Relaxed structures: amorphous In55Zn24Zr21 oxide

A learned potential made each cell by melting and quenching, and DFT then relaxed it at 0 K.

A cell of the glass, with its volume free (In22O59Zn10Zr8), relaxed in r2SCAN+rVV10:
99
Lattice="10.9246 0 0 0 10.9246 0 0 0 10.9246" pbc="T T T"
O 5.928 5.067 0.237
O 2.409 8.654 0.515
O 0.549 6.712 0.645
Zn 6.825 3.393 0.733
O 3.26 5.955 0.73
O 5.181 8.047 0.675
O 2.253 3.081 0.843
O 3.879 0.112 1.207
O 8.485 4.29 1.203
O 1.044 10.899 1.252
In 1.458 4.899 1.419
In 6.024 0.219 1.491
O 9.186 1.598 1.499
In 9.321 6.143 1.745
O 9.58 9.093 1.673
In 5.123 6.252 1.764
Zn 10.109 0.063 1.895
In 0.724 8.517 1.87
In 2.413 1.426 1.997
O 6.105 2.155 2.037
In 3.812 9.067 2.15
O 10.643 4.639 2.74
In 9.226 3.092 2.888
O 5.609 9.808 2.969
O 5.519 4.934 3.263
O 7.941 6.827 3.326
O 2.169 5.399 3.362
O 10.697 7.249 3.366
O 2.053 9.184 3.414
O 4.242 7.394 3.56
In 9.094 8.519 3.927
O 2.134 1.323 4
In 5.995 2.871 4.021
O 10.051 10.417 3.96
O 7.772 3.92 4.08
In 3.892 5.241 4.449
Zr 0.477 5.561 4.461
In 5.825 8.47 4.536
O 9.814 2.114 4.66
In 0.998 10.737 4.754
O 4.211 3.23 4.954
O 6.682 1.204 5.143
Zr 7.897 5.618 5.142
Zn 2.799 8.199 5.077
O 7.593 9.52 5.066
In 8.653 0.499 5.4
O 1.252 3.918 5.542
O 9.761 4.835 5.55
In 2.612 2.283 5.846
O 1.353 6.775 5.877
O 6.448 6.988 5.871
O 4.405 9.21 5.901
O 9.183 7.399 6.004
O 1.579 9.375 6.187
Zr 10.382 3.04 6.43
O 3.781 5.911 6.418
In 5.547 0.056 6.477
O 6.811 4.596 6.55
O 0.658 1.273 6.593
O 3.641 0.782 6.864
In 0.041 8.13 6.926
Zn 7.9 8.641 6.907
O 9.687 9.952 6.855
In 1.977 5.214 7.334
O 8.917 1.8 7.357
Zr 5.505 5.979 7.479
Zn 2.903 10.009 7.49
O 2.686 3.235 7.783
O 6.662 9.758 7.929
O 6.021 1.529 8.059
O 0.195 4.176 8.051
In 7.254 3.272 8.171
Zr 10.633 0.218 8.306
Zn 4.2 2.097 8.402
O 5.286 4.279 8.616
O 0.671 7.038 8.652
O 6.628 7.203 8.742
O 1.225 9.982 8.829
O 8.415 4.858 8.899
O 4.051 7.041 9.047
O 3.968 9.774 9.138
In 7.451 0.423 9.206
O 2.293 5.068 9.531
In 10.228 5.612 9.501
O 10.865 1.776 9.559
Zr 1.521 3.051 9.625
O 9.244 10.322 9.582
O 2.881 1.542 9.744
Zr 5.485 8.633 9.66
O 7.638 2.335 10.117
Zn 4.25 4.935 10.116
Zn 7.313 5.894 10.1
Zr 2.294 7.079 10.112
In 2.448 10.591 10.462
Zn 9.49 2.738 10.816
O 0.03 4.136 10.796
O 8.809 6.99 10.771
Zn 8.755 8.953 10.833
O 6.752 10.078 10.774

A cell of the glass, with its volume free (In22O60Zn9Zr9), relaxed in r2SCAN+rVV10:
100
Lattice="10.8087 0 0 0 10.8087 0 0 0 10.8087" pbc="T T T"
O 1.946 8.149 0.035
O 5.023 3.2 0.104
Zr 0.114 3.973 0.217
O 1.616 0.066 0.287
Zn 5.756 7.842 0.431
In 8.703 1.537 0.818
O 6.779 5.708 0.786
In 8.698 6.823 0.952
In 3.303 9.849 0.96
Zr 2.53 6.332 1.102
In 3.277 2.818 1.521
O 4.101 7.946 1.499
O 7.108 0.413 1.622
O 4.445 0.96 1.641
O 7.254 8.178 1.573
O 10.169 2.644 1.743
O 10.007 8.463 1.676
O 7.337 3.025 1.77
O 1.679 4.427 1.803
O 9.84 5.25 1.801
In 5.726 5.186 2.485
In 8.267 9.666 2.516
O 3.805 5.769 2.835
O 1.481 7.091 2.873
Zr 6.092 1.585 3.025
O 4.848 3.34 2.977
O 2.413 9.675 2.965
In 8.614 3.99 3.09
O 10.051 10.714 3.111
In 0.481 8.945 3.231
In 0.321 1.663 3.279
O 2.336 1.999 3.29
In 0.584 5.236 3.432
In 3.477 7.676 3.609
O 7.405 5.634 3.682
Zn 3.373 10.78 4.145
O 7.314 0.246 4.255
O 10.266 3.549 4.311
O 8.117 8.525 4.4
Zn 3.602 2.853 4.457
O 7.224 2.954 4.518
O 4.789 1.141 4.588
O 4.606 9.038 4.575
O 10.095 6.421 4.701
O 0.261 1.405 5.334
O 1.569 4.79 5.341
Zr 8.122 6.575 5.347
O 0.498 9.034 5.403
In 6.422 9.48 5.383
O 2.621 7.267 5.597
In 8.228 1.497 5.711
Zn 9.379 9.158 5.704
O 5.298 5.618 5.811
Zn 3.368 5.306 5.964
O 4.153 3.235 6.227
Zr 0.678 6.834 6.233
O 2.767 10.67 6.172
Zr 0.385 3.306 6.341
Zr 6.24 3.827 6.3
Zn 3.626 8.872 6.402
Zr 0.816 0.005 6.609
O 7.94 4.969 6.595
O 6.879 7.737 6.647
O 9.287 10.777 6.695
In 4.473 1.204 6.904
O 9.442 7.531 6.883
O 6.558 1.95 6.989
O 5.318 10.139 6.987
O 9.383 2.543 7.236
O 1.466 2.044 7.449
O 10.778 5.065 7.436
In 5.459 6.463 7.815
O 3.273 5.357 7.932
O 1 7.634 8.031
Zn 8.989 4.273 8.093
O 4.093 8.065 8.096
O 5.952 4.43 8.44
In 8.177 8.226 8.443
O 0.268 10.633 8.565
Zr 9.035 0.764 8.741
Zn 5.562 9.381 8.731
O 7.586 10.187 8.663
O 3.934 1.627 8.922
Zn 10.57 6.341 9.027
In 2.639 7.018 9.106
In 3.851 3.857 9.254
O 6.435 7.532 9.388
In 1.58 1.378 9.484
O 10.39 2.348 9.845
O 7.485 1.955 9.882
O 9.537 7.699 9.945
O 9.045 4.744 9.964
In 6.956 4.049 10.37
O 1.018 5.694 10.381
O 4.975 9.934 10.449
In 5.532 1.118 10.5
O 2.138 3.113 10.516
O 3.816 5.765 10.518
O 9.392 10.699 10.592
In 0.137 9.3 10.655

A cell of the glass, with its volume free (In22O59Zn10Zr8), relaxed in r2SCAN+rVV10:
99
Lattice="10.9427 0 0 0 10.9427 0 0 0 10.9427" pbc="T T T"
O 9.655 2.828 0.029
O 0.017 8.194 0.083
O 7.771 1.082 0.415
O 10.355 0.191 0.535
O 4.38 2.521 0.489
In 1.31 1.013 0.589
O 6.393 6.278 0.648
O 7.718 8.679 0.733
Zn 9.559 9.384 0.829
O 10.122 5.879 1.009
In 0.16 3.994 1.091
Zr 5.731 4.312 1.067
O 5.497 10.788 1.052
O 7.826 4.274 1.371
O 1.901 2.818 1.589
In 8.186 6.484 1.611
O 2.327 7.839 1.603
O 2.823 10.94 1.748
Zr 8.316 2.302 1.995
Zr 0.494 7.142 2.086
O 6.181 2.615 2.345
In 4.483 1.298 2.362
In 6.847 9.893 2.429
O 4.36 4.961 2.484
O 9.649 8.14 2.469
O 10.201 2.85 2.573
O 1.128 5.308 2.83
Zn 2.858 9.283 2.802
O 8.22 0.466 3.082
Zr 2.71 3.999 3.195
O 7.965 6.04 3.629
O 4.296 8.392 3.7
O 5.48 0.085 3.805
O 3.423 2.218 4.094
Zn 4.42 6.535 4.058
O 7.459 8.779 4.067
O 8.103 2.947 4.186
O 0.516 7.519 4.155
Zr 8.997 7.631 4.404
In 10.097 3.406 4.55
Zn 6.757 1.335 4.577
O 2.255 10.271 4.551
Zn 9.174 0.08 4.754
O 1.229 3.554 4.825
O 3.1 5.261 4.767
In 1.615 1.343 4.91
In 7.015 4.57 4.905
O 10.534 1.397 5.229
O 10.041 5.545 5.199
In 4.406 9.87 5.19
Zr 1.216 5.734 5.312
O 5.67 5.986 5.425
O 9.905 9.359 5.58
In 1.017 8.993 5.698
O 6.063 2.805 5.827
O 7.74 0.36 6.127
O 1.946 7.234 6.343
O 8.288 7.283 6.4
In 4.146 2.531 6.462
O 4.54 0.433 6.652
O 8.155 4.275 6.756
O 2.164 1.778 6.931
In 6.217 7.358 6.858
O 4.588 8.601 6.854
In 7.859 2.219 7.101
O 0.482 4.897 7.294
Zr 9.445 5.738 7.278
In 8.895 9.225 7.456
O 1.799 9.733 7.498
Zn 3.019 7.997 7.76
In 0.646 2.889 7.861
Zn 5.981 10.666 7.864
Zn 2.962 0.262 8.108
O 10.301 7.631 8.112
O 9.685 2.229 8.197
O 4.013 3.586 8.25
O 6.988 9.012 8.29
O 6.413 6.31 8.613
O 7.31 1.065 8.775
Zn 5.428 4.738 8.85
O 9.856 10.334 8.915
O 4.611 0.269 9.282
O 9.372 5.302 9.252
O 2.017 7.456 9.302
In 0.683 9.246 9.267
O 1.319 2.397 9.783
In 0.112 6.411 9.808
Zr 9.217 1.094 9.899
O 2.045 10.643 10.031
O 6.512 3.558 10.057
In 6.52 7.813 10.108
In 2.973 3.541 10.176
Zn 8.334 4.15 10.303
In 5.948 1.478 10.38
O 4.515 8.244 10.357
O 4.296 5.112 10.562
O 1.531 5.168 10.8
In 3.16 6.769 10.935
In 3.856 10.08 10.905

A cell of the glass, with its volume free (In22O60Zn9Zr9), relaxed in r2SCAN+rVV10:
100
Lattice="10.9862 0 0 0 10.9862 0 0 0 10.9862" pbc="T T T"
O 8.614 0.659 0.219
O 8.438 3.718 0.246
Zr 3.781 2.098 0.261
O 0.369 2.938 0.438
O 2.443 5.759 0.619
O 10.244 8.442 0.832
O 4.959 7.662 0.892
Zr 1.131 7.213 1.014
In 6.595 0.276 1.054
In 4.483 5.589 1.166
Zn 8.422 7.743 1.489
In 9.633 10.357 1.5
O 0.57 0.001 1.591
O 3.986 3.591 1.661
O 2.249 8.847 1.739
Zn 7.525 3.718 1.826
O 2.782 1.295 1.859
O 7.758 9.649 2.062
O 5.041 10.335 2.072
In 0.863 2.036 2.222
O 6.574 2.027 2.451
O 6.062 4.883 2.489
Zr 4.425 8.465 2.673
O 0.535 6.57 2.936
O 3.614 6.607 3.021
Zn 3.791 0.314 3.142
O 9.904 1.995 3.28
O 8.718 7.252 3.322
In 1.227 9.643 3.388
In 5.021 3.178 3.479
O 6.196 7.943 3.528
O 8.399 4.26 3.591
O 9.967 9.898 3.616
O 1.197 3.467 3.76
In 2.167 5.416 3.802
Zn 7.847 2.199 3.923
In 7.071 5.982 3.883
Zr 7.776 9.201 4.189
O 3.256 9.673 4.216
O 1.162 0.513 4.497
In 10.216 3.911 4.539
O 4.18 1.49 4.629
Zr 10.363 7.073 4.608
O 8.005 0.289 4.663
O 3.657 4.24 4.714
Zr 10.053 0.637 4.801
Zn 2.525 2.623 5.121
O 0.656 8.478 5.099
O 6.66 2.602 5.453
O 0.792 5.484 5.479
O 6.258 9.611 5.509
O 6.213 6.117 5.732
O 8.938 8.303 5.712
In 5.896 0.664 5.852
O 9.422 5.613 5.879
In 2.578 10.759 6.03
O 9.737 2.539 6.058
Zn 4.42 5.387 6.15
O 10.315 0.149 6.743
O 3.623 7.115 6.699
O 1.924 1.794 6.819
In 5.217 8.423 6.823
In 10.579 9.137 6.987
In 7.791 6.257 7.076
O 4.396 10.717 7.059
In 7.833 2.664 7.246
O 4.294 3.885 7.351
O 1.728 9.51 7.435
Zr 0.123 5.424 7.475
O 6.802 0.83 7.836
O 0.25 7.395 7.832
Zr 0.093 1.573 8.017
Zn 2.647 3.253 7.97
O 7.104 4.392 8.134
O 6.689 7.651 8.102
Zr 2.406 7.779 8.308
O 0.505 3.602 8.386
O 1.932 5.722 8.498
O 9.306 5.854 8.566
O 9.162 1.916 8.785
Zn 5.133 4.476 8.848
O 9.4 9.313 8.757
O 4.254 8.651 8.917
In 4.933 10.875 9.095
In 8.213 10.93 9.172
O 0.469 0.511 9.546
In 9.917 7.611 9.785
O 3.03 3.331 9.877
In 7.835 5.147 10
In 5.957 7.867 10.071
O 3.272 0.319 10.234
O 1.509 8.322 10.155
O 6.535 9.973 10.16
O 5.665 5.494 10.305
In 1.29 4.491 10.35
O 5.591 1.555 10.629
Zn 9.651 2.317 10.751
O 10.897 6.045 10.797
O 7.935 7.137 10.753
In 1.632 10.296 10.853

A cell of the glass, with its volume free (In22O59Zn10Zr8), relaxed in r2SCAN+rVV10:
99
Lattice="10.9025 0 0 0 10.9025 0 0 0 10.9025" pbc="T T T"
In 9.244 1.57 0.244
O 3.938 7.645 0.187
O 6.951 10.263 0.194
O 2.974 4.711 0.263
Zn 2.23 0.169 0.609
In 5.221 0.358 0.6
Zn 2.165 6.474 0.568
O 0.339 5.19 0.684
O 5.863 5.29 0.741
O 5.725 2.378 0.757
O 2.652 2.027 0.94
O 10.854 2.688 0.945
O 1.208 7.967 1.433
Zn 7.605 9.017 1.429
O 9.503 8.977 1.48
O 3.743 10.087 1.559
In 4.212 4.06 1.783
O 8.232 3.785 1.871
O 8.574 0.871 2.013
In 4.349 8.013 2.226
O 0.968 10.891 2.246
Zr 10.196 4.434 2.309
In 7.149 5.632 2.308
O 9.123 6.21 2.399
O 6.471 7.833 2.447
Zn 10.539 7.459 2.562
In 7.033 2.194 2.657
In 1.598 1.921 2.823
O 3.697 6.126 2.845
O 5.813 0.371 2.939
Zn 1.674 9.157 2.989
In 9.882 10.469 2.994
O 2.574 3.73 3.135
O 5.406 3.328 3.356
Zn 4.012 10.743 3.419
O 10.781 2.84 3.513
O 0.583 5.768 3.619
O 3.369 8.938 3.949
O 0.049 8.739 4.045
Zr 2.502 5.346 4.332
O 6.835 5.705 4.329
O 8.4 9.538 4.324
O 2.888 1.097 4.369
O 7.886 1.75 4.601
In 7.209 7.731 4.589
In 6.834 10.812 4.746
O 9.27 4.419 4.805
O 10.447 0.335 4.91
In 4.509 2.508 5.086
Zr 9.793 2.322 5.204
O 5.89 9.054 5.406
In 10.473 6.07 5.496
O 3.368 4.061 5.727
O 3.44 6.589 5.839
O 8.894 7.383 5.799
O 5.573 0.944 6.029
Zr 7.642 4.791 6.017
In 4.04 8.52 6.014
Zr 10.155 9.287 5.96
In 1.791 0.544 6.119
O 0.593 2.343 6.341
O 1.18 5.101 6.278
O 6.019 3.63 6.389
O 0.466 7.73 6.618
O 6.577 6.473 6.796
O 8.675 2.874 6.911
O 3.249 1.912 7.102
Zn 6.99 1.991 7.1
In 4.753 5.259 7.085
O 3.161 10.042 7.058
O 0.35 10.442 7.237
Zr 1.907 3.463 7.448
O 8.562 9.337 7.429
O 8.938 5.445 7.566
In 1.981 6.659 7.651
In 4.544 0.517 7.908
Zr 8.173 7.341 7.944
O 3.978 7.612 8.222
O 3.068 4.911 8.313
Zn 9.526 3.749 8.435
O 6.511 0.908 8.609
Zn 0.43 0.459 8.906
O 0.406 4.357 8.947
O 5.925 4.974 8.923
O 1.457 2.096 9.141
O 6.798 8.064 9.249
In 7.692 10.171 9.175
O 1.432 7.305 9.624
O 9.515 7.441 9.591
In 3.038 8.924 9.564
Zn 10.724 5.994 9.82
O 4.089 10.733 9.803
O 8.467 3 9.877
In 5.303 6.708 9.865
O 9.644 10.851 9.88
O 1.378 10.08 10.124
In 6.625 3.716 10.373
Zr 1.448 3.43 10.703
In 10.751 8.788 10.695

A cell of the glass, with its volume free (In22O59Zn10Zr8), relaxed in r2SCAN+rVV10:
99
Lattice="10.8786 0 0 0 10.8786 0 0 0 10.8786" pbc="T T T"
O 4.993 4.092 0.048
O 4.127 9.274 0.027
In 9.467 1.248 0.338
In 8.879 8.637 0.32
O 0.549 6.348 0.356
O 6.121 7.202 0.421
Zr 6.4 2.551 0.534
Zn 4.148 7.295 0.55
O 10.55 3.028 0.607
O 7.843 4.029 0.618
Zr 9.713 5.032 0.571
In 5.979 10.246 0.645
Zn 1.083 8.263 0.657
In 2.876 10.767 1.12
O 7.527 0.959 1.321
O 2.098 3.69 1.395
O 8.678 6.589 1.377
O 10.461 9.066 1.535
O 3.169 6.324 1.817
O 7.484 9.282 1.86
In 4.034 4.43 2.012
Zn 1.364 5.79 2.243
O 2.22 9.06 2.202
O 10.117 1.061 2.306
O 5.462 2.563 2.345
O 4.665 10.73 2.273
Zr 6.981 7.167 2.438
Zr 0.686 2.547 2.586
O 10.604 4.667 2.627
O 5.998 5.366 2.591
O 2.266 1.214 2.746
Zr 8.345 0.173 3.178
In 0.406 8.993 3.431
In 3.996 8.928 3.455
Zr 4.056 1.476 3.758
O 3.456 3.509 3.838
In 6.512 3.779 3.891
O 8.416 7.503 3.885
O 5.87 8.072 3.915
O 0.686 6.868 4.024
O 8.02 2.002 4.083
In 9.722 5.956 4.258
O 9.734 10.054 4.299
O 0.232 2.393 4.517
O 3.462 7.2 4.503
O 8.251 4.594 4.65
O 4.026 10.542 4.754
O 7.195 10.5 4.781
Zn 9.403 3.101 5.018
O 5.467 2.327 5.116
O 1.382 9.092 5.24
Zn 5.098 6.938 5.433
O 5.586 5.063 5.544
In 7.641 8.603 5.482
Zr 2.005 7.164 5.807
O 2.875 1.756 5.916
In 3.919 3.747 5.941
In 7.099 1.4 6.007
Zn 10.042 10.488 6.116
O 2.412 5.177 6.204
In 2.725 10.383 6.304
O 9.045 6.428 6.367
In 0.93 2.101 6.496
O 10.507 3.744 6.731
In 7.25 5.344 6.799
O 6.415 7.542 6.847
O 0.78 0.051 7.039
O 9.057 1.144 6.983
O 3.292 8.365 6.965
O 7.697 3.347 7.11
O 8.902 9.231 7.184
Zn 1.016 4.829 7.521
O 6.256 0.381 7.608
O 0.898 6.827 7.769
O 4.435 3.305 7.948
In 9.857 7.476 7.923
Zr 9.252 3.057 8.346
O 3.152 10.841 8.384
In 4.682 1.367 8.486
In 8.091 10.808 8.557
O 0.296 2.095 8.749
O 6.335 5.58 8.82
In 6.637 7.622 9.021
In 3.371 8.785 8.969
O 2.128 4.504 9.114
Zn 4.278 4.837 9.139
In 0.85 10.857 9.14
O 9.741 4.668 9.418
Zn 1.691 6.357 9.648
O 3.66 6.758 9.572
O 8.705 7.35 9.582
O 8.115 1.892 9.687
O 1.406 8.892 9.739
O 7.04 9.495 9.858
O 9.73 10.44 9.965
In 1.489 3.029 10.348
O 5.232 1.16 10.489
O 1.673 0.973 10.797
Zn 6.576 5.349 10.81
